Relaxed point defects in Ca2GeO4 (Pnma)

Each is one defect in a periodic cell, named by the atoms that it adds and removes. Nearby atoms may have rearranged, and its site needn't be the most stable one. Unless it was free, the lattice is the bulk crystal's, which may come from another functional.

One interstitial Ge atom (Ca32Ge17O64, charge +3, atomic moments summing to 0.8 μB), loosely relaxed in r2SCAN:
113
Lattice="0 -6.7777 -10.4765 0 6.7777 -10.4765 11.3875 -6.7777 0" pbc="T T T"
O 1.866 -0.354 -19.53
Ge 1.075 -1.717 -18.685
Ca 5.665 -3.333 -18.352
Ge 10.287 -5.176 -17.971
O 0.553 1.495 -17.334
O 9.479 -6.538 -17.165
O 6.858 -1.642 -17.154
O 9.448 -3.764 -17.138
O 3.792 -3.604 -16.873
O 1.068 -1.695 -16.925
O 3.822 0.269 -16.899
O 6.191 -5.01 -16.835
Ge 4.561 -4.99 -16.079
Ca 8.053 -5.396 -15.772
Ca 3.198 -1.679 -15.753
Ca 11.359 -6.842 -15.708
Ge 9.86 -3.073 -15.355
Ge 6.936 -1.601 -15.418
O 8.081 -2.968 -14.809
O 5.35 -1.84 -14.664
O 10.211 -4.763 -14.578
O 7.553 -7.144 -14.544
O 4.627 -5.091 -14.322
O 10.844 -8.489 -14.214
O 1.908 -3.072 -14.223
O 1.83 -0.25 -14.247
Ge 1.089 -1.685 -13.455
Ca 5.696 -6.809 -13.073
Ca 2.471 -5.079 -13.124
Ca 5.652 -0.025 -13.101
Ca 8.865 -8.499 -13.035
Ca 5.588 -3.402 -13.033
Ca 2.515 1.653 -13.032
Ca 8.79 -1.515 -12.788
Ge 10.212 -4.955 -12.74
O 9.463 -6.411 -12.085
O 0.46 1.779 -12.052
O 9.525 -10.413 -11.922
O 6.734 -8.502 -11.887
O 0.54 -5.045 -11.942
O 9.429 -3.585 -11.942
O 6.675 -1.719 -11.853
O 1.045 -1.668 -11.697
O 0.968 5.076 -11.684
O 3.796 -6.51 -11.627
O 6.213 -5.091 -11.62
O 3.799 -3.697 -11.606
O 3.823 0.259 -11.605
O 6.22 1.646 -11.602
O 3.818 3.069 -11.594
Ge 4.59 -5.116 -10.853
Ge 4.604 1.668 -10.817
Ca 11.375 -13.531 -10.455
Ca 3.167 -8.514 -10.527
Ca 11.36 -6.744 -10.527
Ca 3.163 -1.697 -10.529
Ca 11.383 -10.138 -10.448
Ca 8.155 -5.058 -10.421
Ca 11.336 -3.375 -10.427
Ca 8.173 1.726 -10.423
Ge 6.765 -8.467 -10.134
Ge 6.725 -1.693 -10.084
O 5.144 -8.42 -9.362
O 7.573 -7.056 -9.383
O 7.544 -9.86 -9.329
O 10.279 -5.093 -9.267
O 7.481 -3.113 -9.309
O 5.1 -1.667 -9.33
O 7.542 -0.294 -9.339
O 10.271 -11.823 -9.226
O 4.662 -5.084 -9.095
O 1.886 -0.242 -9.072
O 4.635 1.719 -9.064
O 10.882 -8.419 -8.961
O 1.818 3.65 -9.006
O 1.863 -3.109 -8.911
O 10.822 -1.667 -8.941
Ge 1.136 -1.618 -8.243
Ca 2.574 -5.239 -8.112
Ca 8.882 -8.406 -7.934
Ca 5.751 -6.735 -7.868
Ca 5.663 0.038 -7.865
Ca 2.487 1.717 -7.922
Ca 5.609 -3.35 -7.84
Ca 8.832 -1.755 -7.826
Ge 10.264 -5.098 -7.505
O 9.466 -6.499 -6.722
O 9.513 -3.686 -6.71
O 0.506 1.642 -6.747
O 6.71 -1.674 -6.614
O 1.187 -1.596 -6.472
O 3.806 0.377 -6.389
O 6.165 -5.009 -6.324
O 3.615 -3.723 -6.286
Ca 1.414 -3.659 -5.704
Ge 4.542 -5.108 -5.582
Ca 11.316 -6.815 -5.265
Ca 8.205 -5.048 -5.194
Ca 3.258 -1.4 -5.174
Ca 0.026 3.355 -5.239
Ge 6.773 -1.768 -4.86
O 7.551 -3.15 -4.068
O 5.153 -1.726 -4.094
O 7.614 -7.026 -4.032
O 10.335 -5.099 -3.996
O 4.566 -5.144 -3.829
O 10.725 -8.605 -3.655
O 1.972 -3.076 -3.657
O 1.717 -0.299 -3.739
Ge 1.063 -1.746 -2.944
Ca 5.665 -3.431 -2.602
Ge 10.306 -5.026 -2.238
O 9.531 -6.416 -1.419

One interstitial Ge atom (Ca32Ge17O64, charge +1, atomic moments summing to 0.6 μB), loosely relaxed in r2SCAN:
113
Lattice="0 -6.7777 -10.4765 0 6.7777 -10.4765 11.3875 -6.7777 0" pbc="T T T"
O 1.852 -0.278 -19.482
Ge 1.07 -1.679 -18.701
Ca 5.674 -3.397 -18.365
Ge 10.274 -5.049 -17.98
O 9.472 -6.444 -17.202
O 9.515 -3.633 -17.189
O 0.52 1.688 -17.228
O 6.755 -1.737 -17.132
O 3.795 -3.64 -16.897
O 1.05 -1.73 -16.942
O 3.818 0.233 -16.881
O 6.151 -5.114 -16.822
Ge 4.584 -4.95 -15.995
Ca 11.341 -6.809 -15.745
Ca 8.181 -5.075 -15.667
Ca 11.385 -3.436 -15.697
Ca 3.167 -1.67 -15.73
Ge 6.816 -1.691 -15.375
O 7.531 -7.038 -14.565
O 7.602 -3.083 -14.578
O 5.189 -1.684 -14.607
O 10.304 -5.101 -14.507
O 1.814 -0.233 -14.257
O 10.833 -8.5 -14.226
O 4.71 -4.979 -14.25
O 1.902 -3.021 -14.173
Ge 1.062 -1.635 -13.444
Ca 8.858 -8.456 -13.057
Ca 5.614 -6.78 -13.097
Ca 5.713 0.012 -13.105
Ca 2.5 1.665 -13.119
Ca 5.784 -3.345 -13.048
Ca 8.899 -1.681 -13.043
Ca 2.569 -4.872 -12.925
Ge 10.282 -5.088 -12.748
O 9.49 -10.458 -11.991
O 9.521 -6.495 -11.957
O 0.513 -5.058 -12.009
O 9.495 -3.669 -12
O 0.521 1.72 -11.98
O 6.709 -8.475 -11.912
O 6.796 -1.637 -11.858
O 1.038 -1.649 -11.682
O 1.061 5.101 -11.695
O 6.251 -5.087 -11.603
O 3.825 0.282 -11.627
O 6.214 1.701 -11.587
O 3.806 3.104 -11.615
O 3.82 -6.427 -11.547
O 3.914 -3.606 -11.537
Ge 4.659 -5.055 -10.787
Ge 4.582 1.695 -10.839
Ca 11.384 -13.519 -10.478
Ca 11.338 -10.127 -10.491
Ca 3.168 -8.445 -10.526
Ca 11.374 -6.74 -10.457
Ca 8.193 -5.086 -10.461
Ca 11.335 -3.339 -10.511
Ca 3.174 -1.663 -10.494
Ca 8.196 1.691 -10.45
Ge 6.748 -8.483 -10.158
Ge 6.786 -1.669 -10.099
O 7.53 -9.891 -9.374
O 5.133 -8.487 -9.37
O 7.533 -7.08 -9.392
O 10.305 -11.826 -9.263
O 10.256 -5.011 -9.336
O 7.57 -3.08 -9.34
O 5.153 -1.686 -9.339
O 7.521 -0.247 -9.3
O 4.581 1.676 -9.072
O 10.839 -8.436 -8.959
O 4.675 -5.078 -9.036
O 1.845 -3.099 -9.003
O 10.825 -1.658 -8.977
O 1.881 -0.281 -8.961
O 1.831 3.701 -9.04
Ge 1.084 -1.694 -8.206
Ca 2.434 1.777 -8.007
Ca 8.813 -8.494 -7.91
Ca 5.718 -6.799 -7.864
Ca 2.501 -5.098 -7.929
Ca 5.728 -3.401 -7.852
Ca 5.67 0.003 -7.861
Ca 8.858 -1.641 -7.81
Ge 10.151 -4.99 -7.586
O 9.256 -6.384 -6.898
O 0.396 1.649 -6.872
O 9.474 -3.6 -6.702
O 6.715 -1.667 -6.634
O 6.215 -5.107 -6.354
O 3.813 -3.756 -6.425
O 1.018 -1.722 -6.441
O 3.616 0.35 -6.11
Ge 4.587 -5.151 -5.615
Ca 10.856 -6.944 -5.439
Ca 3.212 -1.96 -5.276
Ca 8.144 -5.002 -5.202
Ca 0.047 3.316 -5.221
Ge 2.042 0.782 -4.995
Ge 6.779 -1.67 -4.875
O 7.63 -7.065 -4.142
O 10.28 -5.145 -4.054
O 7.55 -3.075 -4.094
O 5.14 -1.71 -4.144
O 4.615 -5.094 -3.857
O 1.859 -3.157 -3.769
O 10.945 -8.404 -3.724
O 2.319 -0.44 -3.52
Ge 1.165 -1.728 -2.961
Ca 5.678 -3.396 -2.628
Ge 10.267 -5.089 -2.289
O 9.516 -6.49 -1.475

O in place of one Ca atom (Ca31Ge16O65, charge -2), loosely relaxed in r2SCAN:
112
Lattice="0 -6.7777 -10.4765 0 6.7777 -10.4765 11.3875 -6.7777 0" pbc="T T T"
O 2.159 -0.404 -19.256
Ge 1.11 -1.686 -18.672
Ca 5.672 -3.414 -18.348
Ge 10.233 -5.069 -17.942
O 0.501 1.684 -17.22
O 9.476 -6.481 -17.133
O 9.486 -3.665 -17.088
O 6.716 -1.719 -17.125
O 3.822 -3.689 -16.851
O 1.057 -1.73 -16.886
O 6.225 -5.103 -16.829
O 3.796 0.3 -16.81
Ge 4.592 -5.097 -16.072
Ca 3.157 -1.697 -15.767
Ca 11.382 -3.403 -15.716
Ca 0 -0.023 -15.713
Ca 8.199 -5.091 -15.638
Ge 6.767 -1.712 -15.366
O 7.581 -7.097 -14.569
O 7.54 -3.112 -14.567
O 5.143 -1.695 -14.594
O 10.325 -5.101 -14.468
O 4.66 -5.106 -14.314
O 10.862 -8.508 -14.189
O 1.931 -3.098 -14.249
O 1.855 -0.287 -14.207
Ge 1.117 -1.73 -13.442
Ca 5.743 -6.781 -13.088
Ca 2.55 -5.171 -13.081
Ca 5.683 -3.387 -13.097
Ca 5.727 0.006 -13.09
Ca 2.488 1.716 -13.116
Ca 8.888 -8.486 -13.034
Ca 8.878 -1.713 -13.048
Ge 10.29 -5.089 -12.707
O 0.439 -4.801 -12.446
O 9.476 -3.694 -11.95
O 9.425 -10.457 -11.937
O 6.774 -8.476 -11.866
O 9.506 -6.505 -11.939
O 6.738 -1.709 -11.865
O 0.521 1.695 -11.946
O 1.197 4.87 -11.751
O 1.066 -1.734 -11.682
O 3.947 -6.528 -11.63
O 6.279 -5.067 -11.6
O 3.877 -3.681 -11.618
O 3.823 0.265 -11.618
O 6.223 1.68 -11.571
O 3.829 3.086 -11.611
O 1.123 -5.425 -11.254
Ge 4.644 -5.093 -10.841
Ge 4.588 1.678 -10.831
Ca 3.106 -8.428 -10.506
Ca 0.052 -3.58 -10.451
Ca 11.331 -3.249 -10.461
Ca 3.168 -1.723 -10.522
Ca 0 -0.025 -10.477
Ca 8.216 -5.099 -10.404
Ca 8.219 1.638 -10.389
Ge 6.773 -8.488 -10.104
Ge 6.772 -1.714 -10.107
O 5.138 -8.506 -9.371
O 5.137 -1.722 -9.352
O 7.534 -9.894 -9.316
O 7.533 -7.073 -9.318
O 10.325 -5.095 -9.256
O 7.555 -3.117 -9.329
O 7.515 -0.309 -9.303
O 10.135 -11.707 -9.179
O 4.647 -5.088 -9.083
O 4.617 1.66 -9.069
O 10.851 -8.51 -8.987
O 1.907 -3.088 -8.969
O 1.858 -0.285 -8.999
O 1.832 3.633 -8.987
O 10.852 -1.738 -8.828
Ge 1.083 -1.7 -8.221
Ca 5.601 -6.818 -7.86
Ca 2.467 -5.12 -7.941
Ca 5.687 -3.41 -7.857
Ca 2.481 1.707 -7.911
Ca 8.875 -8.52 -7.824
Ca 8.894 -1.669 -7.817
Ca 5.67 -0.027 -7.846
Ge 10.284 -5.094 -7.499
O 9.51 -6.518 -6.736
O 9.481 -3.704 -6.715
O 0.52 1.671 -6.721
O 6.735 -1.716 -6.625
O 1.035 -1.682 -6.459
O 6.2 -5.108 -6.375
O 3.829 -3.665 -6.384
O 3.812 0.275 -6.375
Ge 4.58 -5.072 -5.586
Ca 3.17 -1.706 -5.293
Ca 11.358 -6.788 -5.207
Ca 8.165 -5.103 -5.246
Ca 0.004 3.366 -5.225
Ge 6.783 -1.719 -4.868
O 7.553 -7.084 -4.133
O 10.197 -5.076 -4.081
O 7.55 -3.13 -4.09
O 5.154 -1.7 -4.107
O 1.878 -3.139 -3.853
O 4.646 -5.071 -3.825
O 1.875 -0.325 -3.777
O 10.858 -8.499 -3.722
Ge 1.123 -1.748 -2.987
Ca 5.693 -3.39 -2.581
Ge 10.049 -5.103 -2.324
O 9.242 -6.462 -1.612

O in place of one Ca atom (Ca31Ge16O65, charge -4), loosely relaxed in r2SCAN:
112
Lattice="0 -6.7777 -10.4765 0 6.7777 -10.4765 11.3875 -6.7777 0" pbc="T T T"
O 2.234 -0.562 -19.121
Ge 1.098 -1.789 -18.64
Ca 5.635 -3.398 -18.364
Ge 10.291 -5.09 -17.987
O 9.504 -6.482 -17.163
O 0.544 1.676 -17.239
O 9.515 -3.695 -17.138
O 6.711 -1.737 -17.141
O 3.804 -3.688 -16.866
O 1.007 -1.8 -16.855
O 6.216 -5.078 -16.845
O 3.818 0.279 -16.796
Ge 4.582 -5.09 -16.077
Ca 3.142 -1.712 -15.765
Ca 8.21 -5.088 -15.68
Ca 0.016 -0.031 -15.731
Ge 6.747 -1.73 -15.38
O 7.594 -7.075 -14.596
O 7.571 -3.112 -14.606
O 5.134 -1.72 -14.6
O 10.327 -5.099 -14.489
O 4.643 -5.1 -14.333
O 1.871 -3.132 -14.265
O 10.844 -8.483 -14.192
O 1.852 -0.312 -14.197
Ge 1.096 -1.758 -13.438
Ca 5.723 -3.433 -13.058
Ca 8.862 -1.684 -13.067
Ca 5.721 0.002 -13.092
Ca 2.469 1.694 -13.107
Ca 8.875 -8.525 -13.038
Ca 5.757 -6.721 -13.037
Ca 2.462 -5.171 -12.997
Ge 10.246 -5.097 -12.725
O 0.389 -5.093 -12.347
O 9.41 -10.454 -11.984
O 9.432 -6.5 -11.974
O 9.43 -3.7 -11.975
O 0.477 1.665 -11.958
O 6.778 -8.496 -11.877
O 6.765 -1.681 -11.872
O 3.961 -6.612 -11.757
O 3.958 -3.491 -11.753
O 1.063 -1.777 -11.68
O 1.133 4.906 -11.746
O 3.809 0.285 -11.624
O 6.2 1.708 -11.577
O 3.793 3.106 -11.619
O 6.1 -5.065 -11.529
Ge 4.249 -5.05 -10.798
Ge 4.567 1.702 -10.839
Ca 3.082 -8.351 -10.523
Ca 11.284 -6.873 -10.496
Ca 0.475 -3.876 -10.456
Ca 11.29 -3.29 -10.467
Ca 3.171 -1.723 -10.524
Ca 8.062 -5.089 -10.437
O 2.437 -5.044 -10.4
Ca 8.267 1.684 -10.441
Ge 6.769 -8.502 -10.119
Ge 6.784 -1.676 -10.116
O 5.133 -8.503 -9.392
O 5.152 -1.669 -9.358
O 7.506 -9.919 -9.317
O 7.567 -7.115 -9.33
O 10.245 -5.118 -9.275
O 7.577 -3.068 -9.332
O 7.529 -0.267 -9.312
O 10.246 -11.763 -9.233
O 4.797 -5.086 -9.072
O 4.589 1.673 -9.078
O 10.84 -8.529 -8.961
O 1.763 -0.19 -9.024
O 1.766 3.537 -9.006
O 2.008 -2.939 -8.829
O 10.851 -1.763 -8.836
Ge 1.055 -1.615 -8.192
Ca 2.522 -5.15 -8.107
Ca 5.62 -6.801 -7.881
Ca 5.67 -3.395 -7.878
Ca 5.684 0.005 -7.863
Ca 2.45 1.688 -7.902
Ca 8.874 -8.543 -7.845
Ca 8.893 -1.67 -7.829
Ge 10.238 -5.107 -7.516
O 9.472 -6.532 -6.744
O 9.439 -3.71 -6.736
O 0.472 1.669 -6.729
O 6.736 -1.681 -6.637
O 6.193 -5.093 -6.374
O 3.837 -3.647 -6.362
O 1.002 -1.61 -6.423
O 3.818 0.279 -6.397
Ge 4.569 -5.071 -5.592
Ca 0.021 -3.402 -5.27
Ca 3.158 -1.691 -5.298
Ca 11.314 -6.766 -5.177
Ca 8.138 -5.099 -5.237
Ca 11.331 -3.437 -5.193
Ge 6.766 -1.684 -4.877
O 7.516 -7.089 -4.158
O 10.128 -5.084 -4.119
O 7.516 -3.109 -4.106
O 5.142 -1.662 -4.118
O 4.63 -5.073 -3.824
O 1.867 -3.144 -3.826
O 1.864 -0.332 -3.796
O 10.841 -8.519 -3.735
Ge 1.102 -1.736 -2.991
Ca 5.65 -3.36 -2.599
Ge 10.104 -5.103 -2.332
O 9.134 -6.428 -1.69

O in place of one Ca atom (Ca31Ge16O65, charge -1, atomic moments summing to 0.8 μB), loosely relaxed in r2SCAN:
112
Lattice="0 -6.7777 -10.4765 0 6.7777 -10.4765 11.3875 -6.7777 0" pbc="T T T"
O 2.121 -0.351 -19.308
Ge 1.098 -1.647 -18.699
Ca 5.69 -3.422 -18.357
Ge 10.24 -5.083 -17.928
O 0.505 1.699 -17.208
O 9.487 -6.49 -17.121
O 9.492 -3.661 -17.108
O 6.694 -1.718 -17.122
O 6.245 -5.122 -16.858
O 1.071 -1.712 -16.908
O 3.838 -3.683 -16.846
O 3.78 0.282 -16.794
Ge 4.617 -5.105 -16.098
Ca 11.375 -3.387 -15.706
Ca 3.151 -1.711 -15.744
Ca 0.022 -0.011 -15.713
Ca 8.206 -5.099 -15.645
Ge 6.755 -1.711 -15.362
O 7.598 -7.105 -14.568
O 7.532 -3.12 -14.576
O 5.138 -1.687 -14.573
O 10.335 -5.095 -14.467
O 4.697 -5.106 -14.337
O 10.84 -8.489 -14.21
O 1.826 -3.191 -14.183
O 1.868 -0.339 -14.175
Ge 1.072 -1.752 -13.425
Ca 2.636 -5.184 -13.201
Ca 5.765 -6.786 -13.09
Ca 5.697 -3.387 -13.089
Ca 8.87 -1.738 -13.077
Ca 5.763 0.018 -13.075
Ca 2.507 1.698 -13.118
Ca 8.894 -8.468 -13.039
Ge 10.296 -5.081 -12.706
O 0.439 -5.575 -12.398
O 9.469 -3.687 -11.962
O 9.637 -10.452 -11.929
O 6.803 -8.48 -11.863
O 9.532 -6.505 -11.931
O 6.745 -1.722 -11.866
O 0.532 1.738 -11.95
O 1.162 5.001 -11.752
O 3.91 -6.535 -11.664
O 1.001 -1.771 -11.662
O 6.254 -5.073 -11.589
O 3.824 -3.709 -11.65
O 3.836 0.256 -11.615
O 6.227 1.711 -11.554
O 3.812 3.088 -11.608
O 1.074 -5.231 -11.268
Ge 4.609 -5.108 -10.855
Ge 4.58 1.682 -10.83
Ca 3.106 -8.444 -10.503
Ca 11.319 -3.196 -10.482
Ca 3.157 -1.732 -10.532
Ca 0.033 0.043 -10.459
Ca 8.219 -5.094 -10.411
Ca 11.28 -10.188 -10.304
Ca 8.188 1.627 -10.335
Ge 6.791 -8.474 -10.101
Ge 6.774 -1.728 -10.107
O 5.147 -8.517 -9.39
O 5.132 -1.754 -9.368
O 7.577 -9.876 -9.325
O 7.524 -7.053 -9.305
O 10.333 -5.048 -9.261
O 7.568 -3.123 -9.327
O 7.499 -0.313 -9.299
O 10.158 -11.75 -9.179
O 4.622 -5.092 -9.097
O 4.623 1.662 -9.068
O 1.852 -3.088 -8.978
O 1.894 -0.271 -8.998
O 1.824 3.663 -8.999
O 10.843 -8.41 -8.924
O 10.842 -1.671 -8.863
Ge 1.106 -1.663 -8.203
Ca 5.568 -6.827 -7.868
Ca 2.471 -5.102 -7.913
Ca 5.706 -3.435 -7.864
Ca 5.65 -0.057 -7.854
Ca 2.491 1.738 -7.914
Ca 8.847 -8.476 -7.782
Ca 8.889 -1.659 -7.827
Ge 10.289 -5.069 -7.504
O 9.526 -6.492 -6.728
O 9.485 -3.679 -6.715
O 0.529 1.699 -6.729
O 6.742 -1.738 -6.618
O 6.201 -5.134 -6.374
O 3.834 -3.684 -6.39
O 1.066 -1.685 -6.447
O 3.812 0.273 -6.379
Ge 4.583 -5.09 -5.582
Ca 8.175 -5.107 -5.264
Ca 11.36 -3.375 -5.259
Ca 3.197 -1.724 -5.294
Ca 0.015 0.002 -5.239
Ge 6.807 -1.736 -4.861
O 7.564 -7.085 -4.148
O 7.568 -3.149 -4.065
O 5.173 -1.7 -4.107
O 10.255 -5.085 -4.049
O 4.656 -5.075 -3.822
O 1.873 -3.142 -3.827
O 1.931 -0.329 -3.826
O 10.871 -8.449 -3.724
Ge 1.143 -1.719 -3.002
Ca 5.672 -3.377 -2.579
Ge 9.978 -5.155 -2.327
O 9.08 -6.445 -1.622

O in place of one Ca atom (Ca31Ge16O65, charge -3, atomic moments summing to 0.8 μB), loosely relaxed in r2SCAN:
112
Lattice="0 -6.7777 -10.4765 0 6.7777 -10.4765 11.3875 -6.7777 0" pbc="T T T"
O 2.176 -0.447 -19.246
Ge 1.1 -1.712 -18.682
Ca 5.658 -3.419 -18.355
Ge 10.268 -5.084 -17.974
O 9.5 -6.486 -17.155
O 0.529 1.692 -17.24
O 9.498 -3.685 -17.13
O 6.715 -1.752 -17.13
O 3.805 -3.689 -16.863
O 1.041 -1.748 -16.895
O 6.208 -5.098 -16.826
O 3.81 0.278 -16.806
Ge 4.569 -5.096 -16.071
Ca 3.146 -1.711 -15.765
Ca 8.202 -5.097 -15.666
Ca 0.02 -0.014 -15.73
Ge 6.746 -1.744 -15.371
O 7.579 -7.082 -14.578
O 7.533 -3.135 -14.574
O 5.129 -1.715 -14.591
O 10.323 -5.095 -14.488
O 4.619 -5.101 -14.319
O 1.869 -3.131 -14.254
O 10.845 -8.474 -14.203
O 1.858 -0.307 -14.206
Ge 1.094 -1.743 -13.447
Ca 5.73 -6.754 -13.064
Ca 5.678 -3.419 -13.061
Ca 8.858 -1.685 -13.062
Ca 5.737 0.006 -13.096
Ca 2.471 1.701 -13.116
Ca 8.88 -8.523 -13.029
Ca 2.454 -5.17 -13.03
Ge 10.252 -5.088 -12.726
O 0.412 -5.134 -12.27
O 9.447 -6.496 -11.97
O 9.442 -3.691 -11.969
O 0.484 1.675 -11.959
O 9.495 -10.441 -11.948
O 6.767 -8.494 -11.874
O 6.734 -1.7 -11.868
O 1.156 4.902 -11.751
O 3.926 -6.621 -11.702
O 3.891 -3.566 -11.656
O 1.059 -1.761 -11.687
O 6.122 -5.081 -11.55
O 3.82 0.276 -11.63
O 6.21 1.705 -11.579
O 3.802 3.087 -11.624
Ge 4.389 -5.11 -10.807
Ge 4.58 1.689 -10.839
Ca 3.102 -8.455 -10.516
Ca 11.298 -6.846 -10.496
Ca 0.269 -3.749 -10.483
Ca 11.296 -3.272 -10.469
Ca 3.165 -1.675 -10.51
Ca 8.102 -5.094 -10.439
O 2.437 -5.009 -10.435
Ca 8.257 1.67 -10.442
Ge 6.769 -8.503 -10.114
Ge 6.771 -1.69 -10.111
O 5.135 -8.516 -9.377
O 7.52 -9.915 -9.32
O 7.553 -7.103 -9.33
O 10.26 -5.105 -9.277
O 7.569 -3.085 -9.338
O 5.141 -1.695 -9.345
O 7.515 -0.277 -9.314
O 10.217 -11.76 -9.22
O 4.768 -5.104 -9.064
O 4.593 1.664 -9.078
O 10.839 -8.55 -8.998
O 1.78 -0.216 -9.021
O 1.8 3.604 -9.007
O 1.971 -2.983 -8.899
O 10.845 -1.738 -8.848
Ge 1.051 -1.643 -8.215
Ca 2.512 -5.108 -8.021
Ca 5.627 -6.821 -7.861
Ca 5.7 -3.41 -7.864
Ca 2.454 1.71 -7.913
Ca 8.873 -8.535 -7.845
Ca 8.888 -1.665 -7.834
Ca 5.673 -0.011 -7.85
Ge 10.243 -5.097 -7.518
O 9.489 -6.529 -6.748
O 9.443 -3.703 -6.735
O 0.481 1.684 -6.741
O 6.742 -1.695 -6.63
O 1.007 -1.638 -6.451
O 6.202 -5.107 -6.363
O 3.834 -3.666 -6.379
O 3.8 0.278 -6.392
Ge 4.576 -5.081 -5.592
Ca 11.383 -10.17 -5.261
Ca 3.159 -1.702 -5.303
Ca 11.338 -6.763 -5.195
Ca 8.162 -5.109 -5.224
Ca 11.338 -3.407 -5.229
Ge 6.775 -1.7 -4.87
O 7.53 -7.106 -4.16
O 10.18 -5.067 -4.107
O 7.53 -3.12 -4.095
O 5.142 -1.683 -4.121
O 4.627 -5.077 -3.827
O 1.861 -3.141 -3.841
O 1.875 -0.331 -3.799
O 10.844 -8.499 -3.732
Ge 1.107 -1.734 -2.994
Ca 5.662 -3.376 -2.603
Ge 10.14 -5.111 -2.322
O 9.121 -6.408 -1.707

O in place of one Ca atom (Ca31Ge16O65, charge +1, atomic moments summing to 0.8 μB), loosely relaxed in r2SCAN:
112
Lattice="0 -6.7777 -10.4765 0 6.7777 -10.4765 11.3875 -6.7777 0" pbc="T T T"
O 10.974 -6.706 -20.265
O 10.315 -5.432 -19.699
Ge 1.296 -1.518 -18.634
Ca 5.705 -3.405 -18.36
Ge 10.313 -5.242 -17.85
O 9.524 -3.765 -17.322
O 0.568 1.594 -17.208
O 9.499 -6.587 -17.069
O 6.756 -1.706 -17.141
O 6.213 -5.097 -16.852
O 3.809 -3.652 -16.887
O 1.032 -1.646 -16.913
O 3.83 0.296 -16.804
Ge 4.576 -5.068 -16.103
Ca 3.195 -1.684 -15.732
Ca 8.154 -5.102 -15.645
Ca 0.011 -0.026 -15.583
Ge 6.785 -1.691 -15.384
O 7.579 -7.077 -14.57
O 7.563 -3.101 -14.607
O 5.165 -1.688 -14.608
O 10.306 -5.061 -14.502
O 4.648 -5.076 -14.344
O 10.87 -8.533 -14.167
O 1.891 -3.145 -14.229
O 1.875 -0.325 -14.176
Ge 1.118 -1.756 -13.417
Ca 2.55 -5.156 -13.162
Ca 5.727 -6.761 -13.099
Ca 5.682 -3.374 -13.105
Ca 8.869 -1.745 -13.103
Ca 5.705 0.011 -13.108
Ca 2.503 1.712 -13.143
Ca 8.879 -8.484 -13.038
Ge 10.272 -5.069 -12.738
O 0.508 -5.11 -12.102
O 9.512 -6.488 -11.969
O 9.475 -3.671 -11.967
O 0.513 1.742 -11.978
O 9.554 -10.472 -11.91
O 6.777 -8.479 -11.892
O 6.768 -1.682 -11.882
O 1.064 -1.771 -11.661
O 1.158 4.997 -11.747
O 3.873 -6.483 -11.649
O 6.247 -5.049 -11.604
O 3.809 -3.677 -11.632
O 3.817 0.278 -11.63
O 6.212 1.703 -11.592
O 3.798 3.098 -11.624
Ge 4.613 -5.067 -10.851
Ge 4.572 1.693 -10.848
Ca 3.17 -8.418 -10.587
Ca 11.337 -3.257 -10.56
Ca 11.381 -6.783 -10.501
Ca 0.1 -3.516 -10.473
Ca 3.194 -1.695 -10.525
Ca 8.146 1.671 -10.458
Ca 8.202 -5.09 -10.424
Ge 6.8 -8.491 -10.133
Ge 6.801 -1.69 -10.124
O 7.594 -9.898 -9.356
O 5.165 -8.517 -9.401
O 5.169 -1.716 -9.374
O 7.561 -7.08 -9.342
O 10.354 -5.033 -9.296
O 7.613 -3.074 -9.332
O 7.55 -0.275 -9.318
O 4.665 -5.059 -9.094
O 4.597 1.694 -9.089
O 10.846 -8.548 -9.032
O 1.882 -3.119 -8.994
O 1.847 -0.292 -9.014
O 1.616 3.737 -8.976
O 10.902 -1.064 -8.906
O 2.323 -7.088 -8.83
Ge 1.077 -1.707 -8.248
Ca 8.876 -8.46 -7.851
Ca 5.621 -6.811 -7.885
Ca 2.582 -5.035 -7.876
Ca 5.719 -3.403 -7.867
Ca 5.635 -0.012 -7.869
Ca 2.477 1.713 -7.935
Ca 8.785 -1.687 -7.759
Ge 10.317 -5.067 -7.537
O 9.52 -6.468 -6.769
O 9.568 -3.626 -6.784
O 0.542 1.684 -6.745
O 6.743 -1.688 -6.632
O 1.03 -1.716 -6.491
O 6.24 -5.103 -6.379
O 3.866 -3.662 -6.383
O 3.781 0.312 -6.406
Ge 4.627 -5.074 -5.586
Ca 11.383 -6.788 -5.263
Ca 0.016 -3.393 -5.252
Ca 3.184 -1.689 -5.311
Ca 0.022 3.38 -5.258
Ca 8.201 -5.085 -5.237
Ge 6.784 -1.699 -4.868
O 7.57 -7.062 -4.133
O 10.295 -5.072 -4.072
O 7.562 -3.113 -4.104
O 5.152 -1.677 -4.124
O 10.857 -8.485 -3.75
O 4.647 -5.067 -3.829
O 1.868 -3.12 -3.84
O 1.873 -0.305 -3.809
Ge 1.117 -1.714 -3.006
Ca 5.669 -3.372 -2.617
Ge 10.259 -5.082 -2.317
O 9.28 -6.422 -1.661
